Relaxed structures from a DFT study of these cases:
- dicarbonyl(methylcyclopentadienyl)(nitrosyl)molybdenum adsorbed on a full inhibitor layer of acetic acid (bound by AcOH + OH* → C2H3O2* + H2O; 5.4 per nm²) on amorphous Al2O3 with 7.2 OH per nm²
- the reaction [C2H3O2]* + Mo(MeCp)(CO)2(NO) → [C2H3O2]Mo(MeCp)(CO)(NO)* + CO (Mo(MeCp)(CO)2(NO) = dicarbonyl(methylcyclopentadienyl)(nitrosyl)molybdenum) at a full inhibitor layer of acetic acid (bound by AcOH + OH* → C2H3O2* + H2O; 5.4 per nm²) on amorphous Al2O3 with 7.2 OH per nm²
- the reaction O-H* + Mo(MeCp)(CO)2(NO) → O-Mo(CO)2(NO)* + MeCpH (Mo(MeCp)(CO)2(NO) = dicarbonyl(methylcyclopentadienyl)(nitrosyl)molybdenum) at a full inhibitor layer of acetic acid (bound by AcOH + OH* → C2H3O2* + H2O; 5.4 per nm²) on amorphous Al2O3 with 7.2 OH per nm²
- dicarbonyl(methylcyclopentadienyl)(nitrosyl)molybdenum adsorbed on a full inhibitor layer of acetic acid (bound by AcOH + OH* → C2H3O2* + H2O; 5.4 per nm²), less one molecule per cell, on amorphous Al2O3 with 7.2 OH per nm²
- the reaction [C2H3O2]* + Mo(MeCp)(CO)2(NO) → [C2H3O2]Mo(MeCp)(CO)(NO)* + CO (Mo(MeCp)(CO)2(NO) = dicarbonyl(methylcyclopentadienyl)(nitrosyl)molybdenum) at a full inhibitor layer of acetic acid (bound by AcOH + OH* → C2H3O2* + H2O; 5.4 per nm²), less one molecule per cell, on amorphous Al2O3 with 7.2 OH per nm²
- the reaction O-H* + Mo(MeCp)(CO)2(NO) → O-Mo(CO)2(NO)* + MeCpH (Mo(MeCp)(CO)2(NO) = dicarbonyl(methylcyclopentadienyl)(nitrosyl)molybdenum) at a full inhibitor layer of acetic acid (bound by AcOH + OH* → C2H3O2* + H2O; 5.4 per nm²), less one molecule per cell, on amorphous Al2O3 with 7.2 OH per nm²
- the reaction Mo(MeCp)(CO)2(NO) → Mo(MeCp)(CO)(NO)* + CO (Mo(MeCp)(CO)2(NO) = dicarbonyl(methylcyclopentadienyl)(nitrosyl)molybdenum) at a full inhibitor layer of acetic acid (bound by AcOH + OH* → C2H3O2* + H2O; 5.4 per nm²), less one molecule per cell, on amorphous Al2O3 with 7.2 OH per nm²

They can include metastable forms and reference structures, such as a clean host or a free molecule. Learned potentials proposed many of the starting structures, and made any amorphous part.

A slab (Al36C20H33MoNO70), relaxed in r2SCAN+rVV10 with the first 52 atoms held:
161
Lattice="10.3634 0 0 -0.0736 10.699 0 0 0 30" pbc="T T F"
H 0.559 4.656 6
H 9.607 0.713 6.199
H 5.632 10.403 6.731
O 0.467 5.129 6.829
O 9.748 10.666 6.761
H 9.216 6.821 7.071
O 5.081 10.394 7.52
H 5.85 3.325 7.611
H 1.074 0.032 7.696
O 8.667 6.339 7.703
O 9.895 2.857 7.856
O 7.309 9.059 7.923
O 7.394 1.112 8.008
O 5.21 2.731 8.013
O 2.407 3.369 8.13
Al 9.449 4.684 8.081
Al 1.776 5.05 8.104
O 2.843 6.349 8.106
Al 8.641 10.293 8.097
O 1.708 0.529 8.281
Al 1.059 2.227 8.485
Al 5.694 1.061 8.626
O 7.882 4.029 8.639
O 9.609 8.793 8.656
Al 8.473 2.212 8.85
Al 5.698 9.097 8.78
Al 8.071 7.672 8.858
O 3.776 9.044 9.201
Al 3.864 3.176 9.336
O 0.419 4.942 9.326
O 9.387 0.712 9.424
Al 3.141 7.388 9.432
O 4.031 1.361 9.509
O 6.329 7.542 9.528
Al 2.936 10.63 9.5
O 5.972 10.427 9.972
Al 6.879 4.149 10.114
O 0.801 2.328 10.245
O 5.134 4.168 10.174
Al 10.305 8.272 10.16
O 1.593 7.613 10.329
O 9.011 7.104 10.36
O 7.605 2.534 10.503
O 2.728 4.054 10.619
Al 0.226 0.58 10.739
O 4.096 6.629 10.674
Al 0.954 4.024 10.781
O 1.936 10.629 10.955
O 7.274 5.504 11.122
Al 5.875 6.843 11.183
O 9.971 9.604 11.252
Al 4.009 4.947 11.604
Al 5.888 10.149 11.627
Al 8.891 5.905 11.669
O 10.042 4.529 11.906
Al 8.07 1.895 12.088
Al 2.004 7.329 12.118
O 6.375 8.495 12.143
O 9.737 1.289 12.233
O 6.91 0.633 12.529
O 2.447 5.675 12.563
O 5.292 5.933 12.61
O 4.46 10.632 12.574
Al 2.578 10.48 12.689
O 0.34 7.503 12.754
O 4.409 3.66 12.931
Al 10.072 9.149 12.93
O 2.909 8.607 13.034
O 7.696 3.252 13.152
O 2.362 1.48 13.349
O 8.588 5.919 13.411
O 0.89 10.259 13.532
Al 0.441 1.268 13.723
Al 6.055 3.563 13.713
Al 9.498 4.315 13.776
Al 5.658 0.484 13.93
Al 6.937 8.617 13.871
O 8.701 8.576 13.9
Al 3.555 2.521 14.112
O 0.173 2.927 14.228
Al 2.13 5.375 14.286
Al 5.08 6.173 14.294
Al 9.666 6.967 14.42
O 5.344 2.09 14.491
O 0.431 5.546 14.596
O 5.5 7.858 14.64
Al 3.666 8.368 14.672
O 3.424 6.502 14.844
O 6.797 10.175 14.779
O 2.723 3.844 15.007
O 6.096 4.896 14.957
O 4.143 10.256 15.055
O 9.53 0.921 15.238
O 0.394 8.099 15.436
O 8.713 4.002 15.492
H 2.073 3.513 15.698
O 8.359 6.708 15.831
O 3.365 1.405 15.938
Al 9.789 2.629 15.9
Al 8.135 10.648 15.858
Al 7.541 5.142 15.99
O 2.451 8.63 15.988
C 3.832 0.28 16.11
C 1.376 7.973 16.207
H 8.238 7.516 16.379
O 0.973 2.957 16.751
O 8.336 9.153 16.852
O 7.314 0.994 17.047
H 4.407 4.075 17.247
H 0.573 6.305 17.268
C 1.315 7.089 17.39
H 4.556 9.491 17.448
C 4.016 10.434 17.472
O 8.929 2.434 17.559
O 6.854 4.941 17.593
H 2.293 6.656 17.592
C 7.881 1.815 17.853
H 4.678 0.474 18.021
C 1.252 3.164 18.044
C 8.925 9.297 18.039
H 3.072 10.293 17.999
C 5.785 5.377 18.196
C 4.611 4.459 18.251
H 1.065 7.702 18.259
O 9.491 10.335 18.333
H 8.984 7.183 18.448
H 0.856 1.095 18.534
O 1.397 4.281 18.493
H 2.52 1.651 18.737
H 3.73 4.956 18.652
O 5.782 6.509 18.704
C 1.471 1.929 18.863
H 4.842 3.591 18.875
C 8.801 8.126 18.962
H 6.247 1.754 19.239
C 7.296 2.029 19.2
H 7.774 8.087 19.332
H 7.467 3.057 19.513
H 9.488 8.244 19.797
H 7.828 1.362 19.883
H 1.302 2.144 19.916
O 2.221 8.715 19.927
C 3.254 8.174 19.993
N 5.74 9.004 20.283
O 6.255 10.084 20.266
Mo 4.963 7.41 20.495
H 5.712 4.4 21.003
C 4.184 1.166 21.105
H 8.152 5.662 21.306
H 3.164 5.1 21.456
C 5.387 5.271 21.556
O 3.742 0.384 21.785
C 4.04 5.64 21.785
C 6.257 6.224 22.14
C 7.748 6.164 22.187
H 8.184 7.163 22.235
C 4.053 6.871 22.517
C 5.418 7.227 22.726
H 3.19 7.395 22.896
H 8.09 5.612 23.067
H 5.768 8.098 23.26

A slab (Al36C19H33MoNO69), relaxed in r2SCAN+rVV10 with the first 52 atoms held:
159
Lattice="10.3634 0 0 -0.0736 10.699 0 0 0 30" pbc="T T F"
H 0.559 4.656 6
H 9.607 0.713 6.199
H 5.632 10.403 6.731
O 0.467 5.129 6.829
O 9.748 10.666 6.761
H 9.216 6.821 7.071
O 5.081 10.394 7.52
H 5.85 3.325 7.611
H 1.074 0.032 7.696
O 8.667 6.339 7.703
O 9.895 2.857 7.856
O 7.309 9.059 7.923
O 7.394 1.112 8.008
O 5.21 2.731 8.013
O 2.407 3.369 8.13
Al 9.449 4.684 8.081
Al 1.776 5.05 8.104
O 2.843 6.349 8.106
Al 8.641 10.293 8.097
O 1.708 0.529 8.281
Al 1.059 2.227 8.485
Al 5.694 1.061 8.626
O 7.882 4.029 8.639
O 9.609 8.793 8.656
Al 8.473 2.212 8.85
Al 5.698 9.097 8.78
Al 8.071 7.672 8.858
O 3.776 9.044 9.201
Al 3.864 3.176 9.336
O 0.419 4.942 9.326
O 9.387 0.712 9.424
Al 3.141 7.388 9.432
O 4.031 1.361 9.509
O 6.329 7.542 9.528
Al 2.936 10.63 9.5
O 5.972 10.427 9.972
Al 6.879 4.149 10.114
O 0.801 2.328 10.245
O 5.134 4.168 10.174
Al 10.305 8.272 10.16
O 1.593 7.613 10.329
O 9.011 7.104 10.36
O 7.605 2.534 10.503
O 2.728 4.054 10.619
Al 0.226 0.58 10.739
O 4.096 6.629 10.674
Al 0.954 4.024 10.781
O 1.936 10.629 10.955
O 7.274 5.504 11.122
Al 5.875 6.843 11.183
O 9.971 9.604 11.252
Al 4.009 4.947 11.604
Al 5.893 10.152 11.63
Al 8.89 5.906 11.668
O 10.041 4.532 11.905
Al 8.07 1.899 12.089
Al 2.004 7.332 12.118
O 6.383 8.495 12.14
O 9.735 1.287 12.229
O 6.912 0.637 12.534
O 2.447 5.68 12.559
O 5.291 5.938 12.615
O 4.464 10.626 12.586
Al 2.579 10.481 12.683
O 0.34 7.508 12.756
O 4.425 3.654 12.919
Al 10.076 9.154 12.931
O 2.906 8.612 13.038
O 7.7 3.257 13.155
O 2.355 1.489 13.308
O 8.587 5.931 13.412
O 0.893 10.262 13.541
Al 0.449 1.278 13.708
Al 6.059 3.562 13.721
Al 9.494 4.319 13.775
Al 5.66 0.483 13.939
Al 6.939 8.604 13.867
O 8.711 8.59 13.92
Al 3.551 2.52 14.093
O 0.164 2.928 14.223
Al 2.127 5.385 14.282
Al 5.075 6.169 14.302
Al 9.676 6.969 14.424
O 5.347 2.089 14.495
O 0.428 5.545 14.597
O 5.498 7.857 14.639
Al 3.661 8.364 14.677
O 3.42 6.509 14.841
O 6.798 10.162 14.775
O 2.716 3.848 14.958
O 6.1 4.898 14.97
O 4.144 10.257 15.088
O 9.537 0.923 15.225
O 8.713 4.006 15.493
O 0.422 8.069 15.451
H 2.077 3.535 15.666
O 8.362 6.711 15.837
Al 8.164 10.614 15.816
O 3.299 1.43 15.851
Al 9.776 2.627 15.895
Al 7.543 5.144 16
O 2.472 8.608 16.024
C 3.756 0.311 16.087
C 1.366 8.023 16.273
H 8.253 7.511 16.394
O 0.966 2.999 16.726
O 8.403 9.153 16.851
O 7.364 0.903 17.067
H 1.983 6.466 17.547
C 3.844 10.546 17.49
O 8.913 2.418 17.559
O 6.947 4.887 17.626
C 1.256 7.285 17.553
H 4.244 9.54 17.569
H 0.265 6.864 17.692
C 7.945 1.698 17.886
C 1.46 3.297 17.92
H 4.608 0.542 17.973
C 9.036 9.329 18.006
H 2.892 10.619 18.017
O 2.21 4.246 18.054
O 9.745 10.302 18.199
H 5.011 3.446 18.261
H 1.527 7.935 18.386
C 6.083 5.27 18.513
H 8.588 7.308 18.636
H 0.775 1.418 18.755
O 6.098 6.436 18.946
C 5.118 4.242 18.996
C 1.089 2.409 19.075
C 8.754 8.3 19.053
H 4.149 4.7 19.193
C 7.475 1.722 19.298
H 6.443 1.397 19.389
H 7.815 8.578 19.544
H 0.253 2.87 19.605
H 7.64 2.702 19.736
H 8.097 1.001 19.839
H 1.932 2.357 19.763
H 9.554 8.287 19.79
H 5.481 3.812 19.932
H 7.892 4.927 20.273
N 5.145 9.016 20.349
O 5.096 10.211 20.302
O 2.254 6.802 20.613
C 3.409 6.954 20.555
Mo 5.311 7.286 20.784
H 9.075 5.923 21.108
C 8.191 5.303 21.254
H 8.483 4.44 21.857
C 7.101 6.073 21.925
H 8.018 8.083 22.143
H 5.483 4.557 22.23
C 5.827 5.575 22.331
C 7.171 7.432 22.304
C 5.941 7.79 22.934
C 5.109 6.639 22.966
H 5.693 8.762 23.333
H 4.14 6.562 23.434

A slab (Al36C12H26O67), relaxed in r2SCAN+rVV10 with the first 52 atoms held:
141
Lattice="10.3634 0 0 -0.0736 10.699 0 0 0 27.5" pbc="T T F"
H 0.559 4.656 6
H 9.607 0.713 6.199
H 5.632 10.403 6.731
O 0.467 5.129 6.829
O 9.748 10.666 6.761
H 9.216 6.821 7.071
O 5.081 10.394 7.52
H 5.85 3.325 7.611
H 1.074 0.032 7.696
O 8.667 6.339 7.703
O 9.895 2.857 7.856
O 7.309 9.059 7.923
O 7.394 1.112 8.008
O 5.21 2.731 8.013
O 2.407 3.369 8.13
Al 9.449 4.684 8.081
Al 1.776 5.05 8.104
O 2.843 6.349 8.106
Al 8.641 10.293 8.097
O 1.708 0.529 8.281
Al 1.059 2.227 8.485
Al 5.694 1.061 8.626
O 7.882 4.029 8.639
O 9.609 8.793 8.656
Al 8.473 2.212 8.85
Al 5.698 9.097 8.78
Al 8.071 7.672 8.858
O 3.776 9.044 9.201
Al 3.864 3.176 9.336
O 0.419 4.942 9.326
O 9.387 0.712 9.424
Al 3.141 7.388 9.432
O 4.031 1.361 9.509
O 6.329 7.542 9.528
Al 2.936 10.63 9.5
O 5.972 10.427 9.972
Al 6.879 4.149 10.114
O 0.801 2.328 10.245
O 5.134 4.168 10.174
Al 10.305 8.272 10.16
O 1.593 7.613 10.329
O 9.011 7.104 10.36
O 7.605 2.534 10.503
O 2.728 4.054 10.619
Al 0.226 0.58 10.739
O 4.096 6.629 10.674
Al 0.954 4.024 10.781
O 1.936 10.629 10.955
O 7.274 5.504 11.122
Al 5.875 6.843 11.183
O 9.971 9.604 11.252
Al 4.009 4.947 11.604
Al 5.892 10.15 11.624
Al 8.891 5.904 11.668
O 10.037 4.525 11.906
Al 8.074 1.896 12.084
Al 2.004 7.331 12.117
O 6.403 8.5 12.12
O 9.738 1.284 12.236
O 6.906 0.643 12.523
O 2.44 5.675 12.548
O 5.286 5.941 12.627
O 4.46 10.621 12.576
Al 2.576 10.475 12.685
O 0.34 7.507 12.758
O 4.426 3.641 12.897
Al 10.074 9.151 12.931
O 2.896 8.613 13.041
O 7.71 3.249 13.155
O 2.355 1.484 13.32
O 8.591 5.932 13.411
O 0.889 10.26 13.545
Al 0.452 1.277 13.718
Al 6.061 3.557 13.705
Al 9.478 4.311 13.78
Al 6.942 8.614 13.848
Al 5.652 0.483 13.925
O 8.715 8.586 13.935
Al 3.556 2.527 14.074
O 0.159 2.926 14.234
Al 2.135 5.384 14.269
Al 5.099 6.175 14.334
Al 9.687 6.958 14.426
O 5.333 2.085 14.486
O 0.438 5.537 14.596
O 5.491 7.884 14.588
Al 3.671 8.356 14.67
O 3.422 6.508 14.829
O 6.801 10.173 14.753
O 6.114 4.869 14.943
O 2.728 3.848 14.953
O 4.14 10.255 15.072
O 9.556 0.92 15.263
O 0.456 8.065 15.443
O 8.704 4.01 15.503
H 2.095 3.545 15.666
Al 8.146 10.635 15.809
O 3.3 1.404 15.896
Al 9.777 2.641 15.907
O 8.432 6.683 15.866
Al 7.519 5.156 16.017
C 3.787 0.294 16.094
O 2.5 8.588 16.06
H 8.227 7.509 16.347
C 1.39 7.996 16.271
O 0.967 3.032 16.742
O 8.352 9.18 16.851
O 7.298 0.969 16.989
O 5.722 6.581 17.166
H 2.014 6.432 17.544
C 1.251 7.217 17.535
H 4.372 9.497 17.5
C 3.964 10.504 17.482
O 8.884 2.416 17.569
H 0.268 6.763 17.61
O 6.952 4.824 17.695
C 7.823 1.802 17.809
H 4.754 0.502 17.923
C 1.577 3.038 17.916
C 5.98 5.666 17.954
C 8.709 9.278 18.125
H 3.044 10.557 18.062
O 2.433 3.867 18.17
H 0.871 1.051 18.404
H 1.446 7.869 18.39
H 8.556 7.167 18.535
O 9.306 10.242 18.566
C 1.177 1.972 18.896
H 6.09 2.368 18.875
H 4.387 4.741 18.972
H 7.177 8.126 19.025
C 8.269 8.122 18.979
C 7.103 2.029 19.095
C 5.204 5.432 19.208
H 0.307 2.322 19.455
H 7.039 1.081 19.63
H 1.991 1.801 19.597
H 4.758 6.362 19.553
H 7.614 2.775 19.695
H 5.827 4.985 19.981
H 8.686 8.213 19.977

A slab (Al36C20H33MoNO70), relaxed in r2SCAN+rVV10 with the first 52 atoms held:
161
Lattice="10.3634 0 0 -0.0736 10.699 0 0 0 30" pbc="T T F"
H 0.559 4.656 6
H 9.607 0.713 6.199
H 5.632 10.403 6.731
O 0.467 5.129 6.829
O 9.748 10.666 6.761
H 9.216 6.821 7.071
O 5.081 10.394 7.52
H 5.85 3.325 7.611
H 1.074 0.032 7.696
O 8.667 6.339 7.703
O 9.895 2.857 7.856
O 7.309 9.059 7.923
O 7.394 1.112 8.008
O 5.21 2.731 8.013
O 2.407 3.369 8.13
Al 9.449 4.684 8.081
Al 1.776 5.05 8.104
O 2.843 6.349 8.106
Al 8.641 10.293 8.097
O 1.708 0.529 8.281
Al 1.059 2.227 8.485
Al 5.694 1.061 8.626
O 7.882 4.029 8.639
O 9.609 8.793 8.656
Al 8.473 2.212 8.85
Al 5.698 9.097 8.78
Al 8.071 7.672 8.858
O 3.776 9.044 9.201
Al 3.864 3.176 9.336
O 0.419 4.942 9.326
O 9.387 0.712 9.424
Al 3.141 7.388 9.432
O 4.031 1.361 9.509
O 6.329 7.542 9.528
Al 2.936 10.63 9.5
O 5.972 10.427 9.972
Al 6.879 4.149 10.114
O 0.801 2.328 10.245
O 5.134 4.168 10.174
Al 10.305 8.272 10.16
O 1.593 7.613 10.329
O 9.011 7.104 10.36
O 7.605 2.534 10.503
O 2.728 4.054 10.619
Al 0.226 0.58 10.739
O 4.096 6.629 10.674
Al 0.954 4.024 10.781
O 1.936 10.629 10.955
O 7.274 5.504 11.122
Al 5.875 6.843 11.183
O 9.971 9.604 11.252
Al 4.009 4.947 11.604
Al 5.9 10.145 11.631
Al 8.873 5.887 11.664
O 10.016 4.532 11.902
Al 8.098 1.929 12.086
Al 2.063 7.354 12.105
O 6.414 8.496 12.124
O 9.746 1.288 12.218
O 6.959 0.644 12.491
O 2.445 5.683 12.518
O 5.315 5.896 12.602
O 4.505 10.647 12.646
Al 2.598 10.466 12.713
O 0.409 7.592 12.803
O 4.395 3.643 12.912
Al 10.053 9.225 12.936
O 2.956 8.6 13.02
O 7.701 3.284 13.16
O 2.325 1.501 13.254
O 8.582 5.983 13.443
O 0.891 10.273 13.588
Al 0.422 1.295 13.712
Al 6.035 3.582 13.708
Al 9.407 4.319 13.846
Al 5.781 0.549 13.891
Al 6.927 8.617 13.877
O 8.727 8.585 13.945
Al 3.546 2.478 14.081
Al 2.165 5.319 14.225
Al 9.825 6.972 14.238
O 0.094 2.931 14.253
Al 5.139 6.157 14.297
O 5.348 2.092 14.479
O 0.461 5.503 14.493
O 5.499 7.845 14.575
O 3.466 6.405 14.81
Al 3.588 8.256 14.762
O 6.775 10.172 14.772
O 2.688 3.796 14.959
O 6.086 4.859 14.982
O 9.409 0.918 15.129
O 3.758 10.097 15.147
O 1.881 8.258 15.523
H 2.041 3.475 15.643
O 8.641 4.025 15.584
O 3.181 1.422 15.721
Al 9.669 2.572 15.893
O 10.233 7.518 15.93
Al 8.213 10.456 15.885
C 3.223 0.206 15.968
C 1.1 7.597 16.253
Al 7.194 4.607 16.396
O 7.924 8.773 16.745
O 0.868 2.892 16.758
O 4.278 8.077 16.877
H 1.4 10.315 16.968
O 6.237 3.241 17.115
O 7.382 0.65 17.202
H 2.366 6.171 17.159
C 2.462 10.433 17.2
O 9.604 10.009 17.285
C 1.567 6.855 17.452
C 8.914 8.971 17.527
O 8.847 2.281 17.557
O 7.297 5.763 17.648
C 4.853 7.314 17.557
H 2.853 9.498 17.574
H 3.673 2.174 17.923
H 0.757 6.272 17.873
H 2.61 0.506 17.958
H 5.125 1.153 17.975
C 7.954 1.49 17.956
C 1.308 3.1 17.985
C 5.394 3.284 18.078
O 2.084 4.004 18.234
H 1.992 7.524 18.202
C 4.645 2.035 18.392
H 8.855 7.097 18.514
H 0.472 1.215 18.702
O 5.129 4.298 18.75
C 9.213 8.11 18.692
Mo 5.829 6.354 18.874
H 10.275 8.147 18.916
C 0.868 2.155 19.08
C 7.615 1.518 19.409
C 6.271 8.208 19.362
H 4.487 1.946 19.465
H 8.787 4.629 19.496
H 6.76 0.897 19.637
H 8.695 8.52 19.559
H 1.713 1.988 19.748
H 7.464 2.545 19.735
H 0.088 2.652 19.658
O 6.319 9.311 19.709
H 8.485 1.131 19.946
N 4.405 6.703 19.974
H 0.856 5.835 20.088
C 8.604 4.722 20.577
O 3.461 6.965 20.63
H 6.346 4.34 20.758
C 7.17 5.027 20.888
H 8.922 3.774 21.029
C 0.475 5.984 21.101
C 9.361 5.876 21.163
H 0.828 6.948 21.466
C 7.129 6.208 21.562
H 0.949 5.204 21.706
C 8.474 6.734 21.717
H 6.243 6.661 21.986
H 8.717 7.669 22.205

A slab (Al36C14H25MoNO70), relaxed in r2SCAN+rVV10 with the first 52 atoms held:
147
Lattice="10.3634 0 0 -0.0736 10.699 0 0 0 30" pbc="T T F"
H 0.559 4.656 6
H 9.607 0.713 6.199
H 5.632 10.403 6.731
O 0.467 5.129 6.829
O 9.748 10.666 6.761
H 9.216 6.821 7.071
O 5.081 10.394 7.52
H 5.85 3.325 7.611
H 1.074 0.032 7.696
O 8.667 6.339 7.703
O 9.895 2.857 7.856
O 7.309 9.059 7.923
O 7.394 1.112 8.008
O 5.21 2.731 8.013
O 2.407 3.369 8.13
Al 9.449 4.684 8.081
Al 1.776 5.05 8.104
O 2.843 6.349 8.106
Al 8.641 10.293 8.097
O 1.708 0.529 8.281
Al 1.059 2.227 8.485
Al 5.694 1.061 8.626
O 7.882 4.029 8.639
O 9.609 8.793 8.656
Al 8.473 2.212 8.85
Al 5.698 9.097 8.78
Al 8.071 7.672 8.858
O 3.776 9.044 9.201
Al 3.864 3.176 9.336
O 0.419 4.942 9.326
O 9.387 0.712 9.424
Al 3.141 7.388 9.432
O 4.031 1.361 9.509
O 6.329 7.542 9.528
Al 2.936 10.63 9.5
O 5.972 10.427 9.972
Al 6.879 4.149 10.114
O 0.801 2.328 10.245
O 5.134 4.168 10.174
Al 10.305 8.272 10.16
O 1.593 7.613 10.329
O 9.011 7.104 10.36
O 7.605 2.534 10.503
O 2.728 4.054 10.619
Al 0.226 0.58 10.739
O 4.096 6.629 10.674
Al 0.954 4.024 10.781
O 1.936 10.629 10.955
O 7.274 5.504 11.122
Al 5.875 6.843 11.183
O 9.971 9.604 11.252
Al 4.009 4.947 11.604
Al 5.908 10.16 11.638
Al 8.874 5.89 11.669
O 10.028 4.544 11.904
Al 8.093 1.904 12.092
Al 2.085 7.342 12.086
O 6.416 8.503 12.141
O 9.75 1.275 12.238
O 6.94 0.639 12.537
O 2.47 5.684 12.537
O 5.296 5.931 12.614
O 4.487 10.644 12.618
Al 2.593 10.485 12.676
O 4.441 3.601 12.842
O 0.447 7.591 12.796
Al 10.081 9.218 12.931
O 2.984 8.617 12.963
O 7.736 3.272 13.16
O 2.338 1.503 13.252
O 8.614 5.99 13.452
O 0.917 10.27 13.572
Al 0.451 1.299 13.734
Al 6.052 3.523 13.667
Al 9.426 4.321 13.845
Al 6.973 8.606 13.882
O 8.758 8.561 13.925
Al 5.696 0.465 13.966
Al 3.577 2.484 14.04
O 0.131 2.95 14.248
Al 9.877 6.984 14.244
Al 2.19 5.345 14.251
Al 5.157 6.147 14.324
O 5.354 2.066 14.468
O 0.483 5.513 14.525
O 5.527 7.853 14.613
Al 3.671 8.31 14.627
O 3.482 6.465 14.826
O 6.836 10.163 14.792
O 2.756 3.809 14.897
O 6.07 4.79 14.918
O 9.569 0.943 15.221
O 4.069 10.151 15.15
H 2.157 3.501 15.644
O 8.679 4.051 15.597
O 2.145 8.474 15.596
O 3.233 1.394 15.726
O 0.11 7.687 15.813
Al 8.239 10.576 15.839
Al 9.8 2.667 15.945
C 3.474 0.219 16.009
Al 7.187 4.648 16.316
C 1.28 7.835 16.261
O 0.999 3.2 16.726
O 8.454 9.082 16.778
O 7.56 0.784 17.197
O 6.391 3.323 17.22
O 7.026 6.07 17.238
H 1.858 10.352 17.328
C 2.951 10.386 17.32
H 2.582 6.708 17.475
H 3.368 9.413 17.542
O 9.107 2.309 17.626
C 1.646 7.261 17.576
C 1.465 3.858 17.779
O 2.627 4.228 17.802
C 9.279 9.191 17.788
H 0.867 6.605 17.947
O 10.077 10.126 17.877
C 8.214 1.513 18.005
H 3.317 0.393 18.091
H 5.329 1.278 18.211
H 3.912 2.359 18.19
C 5.685 3.383 18.297
H 1.816 8.06 18.298
H 8.839 7.201 18.449
C 5.807 8.473 18.489
O 5.715 9.627 18.457
C 4.892 2.174 18.639
H 9.951 4.56 18.575
Mo 5.83 6.528 18.743
C 0.533 4.142 18.925
C 9.147 8.161 18.862
O 5.604 4.382 19.031
H 0.29 3.209 19.433
H 10.059 8.091 19.448
C 7.949 1.409 19.468
H 8.351 8.499 19.529
H 1.026 4.819 19.619
N 4.245 6.719 19.618
H 7.104 0.762 19.677
H 4.76 2.088 19.716
H 8.851 0.989 19.92
H 7.804 2.401 19.897
O 3.19 6.796 20.135
C 6.592 6.912 20.482
O 7.059 7.162 21.508

A slab (Al36C12H26O67), relaxed in r2SCAN+rVV10 with the first 52 atoms held:
141
Lattice="10.3634 0 0 -0.0736 10.699 0 0 0 27.5" pbc="T T F"
H 0.559 4.656 6
H 9.607 0.713 6.199
H 5.632 10.403 6.731
O 0.467 5.129 6.829
O 9.748 10.666 6.761
H 9.216 6.821 7.071
O 5.081 10.394 7.52
H 5.85 3.325 7.611
H 1.074 0.032 7.696
O 8.667 6.339 7.703
O 9.895 2.857 7.856
O 7.309 9.059 7.923
O 7.394 1.112 8.008
O 5.21 2.731 8.013
O 2.407 3.369 8.13
Al 9.449 4.684 8.081
Al 1.776 5.05 8.104
O 2.843 6.349 8.106
Al 8.641 10.293 8.097
O 1.708 0.529 8.281
Al 1.059 2.227 8.485
Al 5.694 1.061 8.626
O 7.882 4.029 8.639
O 9.609 8.793 8.656
Al 8.473 2.212 8.85
Al 5.698 9.097 8.78
Al 8.071 7.672 8.858
O 3.776 9.044 9.201
Al 3.864 3.176 9.336
O 0.419 4.942 9.326
O 9.387 0.712 9.424
Al 3.141 7.388 9.432
O 4.031 1.361 9.509
O 6.329 7.542 9.528
Al 2.936 10.63 9.5
O 5.972 10.427 9.972
Al 6.879 4.149 10.114
O 0.801 2.328 10.245
O 5.134 4.168 10.174
Al 10.305 8.272 10.16
O 1.593 7.613 10.329
O 9.011 7.104 10.36
O 7.605 2.534 10.503
O 2.728 4.054 10.619
Al 0.226 0.58 10.739
O 4.096 6.629 10.674
Al 0.954 4.024 10.781
O 1.936 10.629 10.955
O 7.274 5.504 11.122
Al 5.875 6.843 11.183
O 9.971 9.604 11.252
Al 4.009 4.947 11.604
Al 5.891 10.151 11.624
Al 8.891 5.905 11.669
O 10.038 4.526 11.906
Al 8.072 1.896 12.085
Al 2.004 7.33 12.116
O 6.403 8.5 12.121
O 9.737 1.285 12.235
O 6.904 0.643 12.525
O 2.442 5.676 12.549
O 5.285 5.942 12.627
O 4.458 10.621 12.575
Al 2.575 10.474 12.685
O 0.339 7.504 12.756
O 4.428 3.64 12.894
Al 10.074 9.149 12.931
O 2.896 8.611 13.041
O 7.708 3.248 13.156
O 2.355 1.483 13.319
O 8.59 5.931 13.413
O 0.888 10.26 13.543
Al 0.451 1.276 13.718
Al 6.06 3.555 13.706
Al 9.482 4.313 13.78
Al 6.941 8.616 13.849
Al 5.648 0.481 13.927
O 8.714 8.586 13.935
Al 3.555 2.528 14.068
O 0.16 2.925 14.233
Al 2.136 5.385 14.271
Al 5.099 6.175 14.335
Al 9.685 6.957 14.428
O 5.328 2.083 14.487
O 0.438 5.537 14.598
O 5.492 7.883 14.589
Al 3.671 8.356 14.672
O 3.423 6.508 14.832
O 6.801 10.175 14.757
O 2.727 3.846 14.949
O 6.114 4.869 14.945
O 4.14 10.252 15.071
O 9.558 0.92 15.263
O 0.455 8.067 15.44
O 8.706 4.009 15.504
H 2.095 3.54 15.663
Al 8.147 10.638 15.81
O 3.293 1.395 15.903
Al 9.781 2.641 15.907
O 8.434 6.683 15.869
Al 7.521 5.154 16.017
C 3.789 0.289 16.097
O 2.497 8.59 16.06
H 8.225 7.51 16.346
C 1.388 7.996 16.269
O 0.975 3.032 16.738
O 8.353 9.181 16.85
O 7.306 0.974 16.994
O 5.726 6.582 17.172
C 1.246 7.218 17.533
H 4.352 9.476 17.498
C 3.99 10.5 17.48
O 8.898 2.416 17.571
H 2.064 6.494 17.598
H 0.294 6.694 17.564
O 6.955 4.823 17.697
C 7.837 1.803 17.814
H 4.831 0.466 17.884
C 1.586 3.058 17.912
C 5.987 5.668 17.959
C 8.726 9.279 18.118
H 3.096 10.606 18.094
O 2.443 3.889 18.151
H 0.858 1.087 18.439
H 1.339 7.896 18.385
H 8.589 7.168 18.532
O 9.329 10.243 18.552
C 1.184 2.011 18.913
H 6.108 2.347 18.9
H 4.406 4.741 18.996
H 7.208 8.119 19.031
C 8.299 8.121 18.977
C 7.129 2.022 19.107
C 5.22 5.44 19.22
H 0.329 2.385 19.48
H 7.084 1.072 19.644
H 2.006 1.841 19.606
H 4.77 6.371 19.56
H 7.638 2.773 19.703
H 5.851 5.005 19.994
H 8.724 8.215 19.973
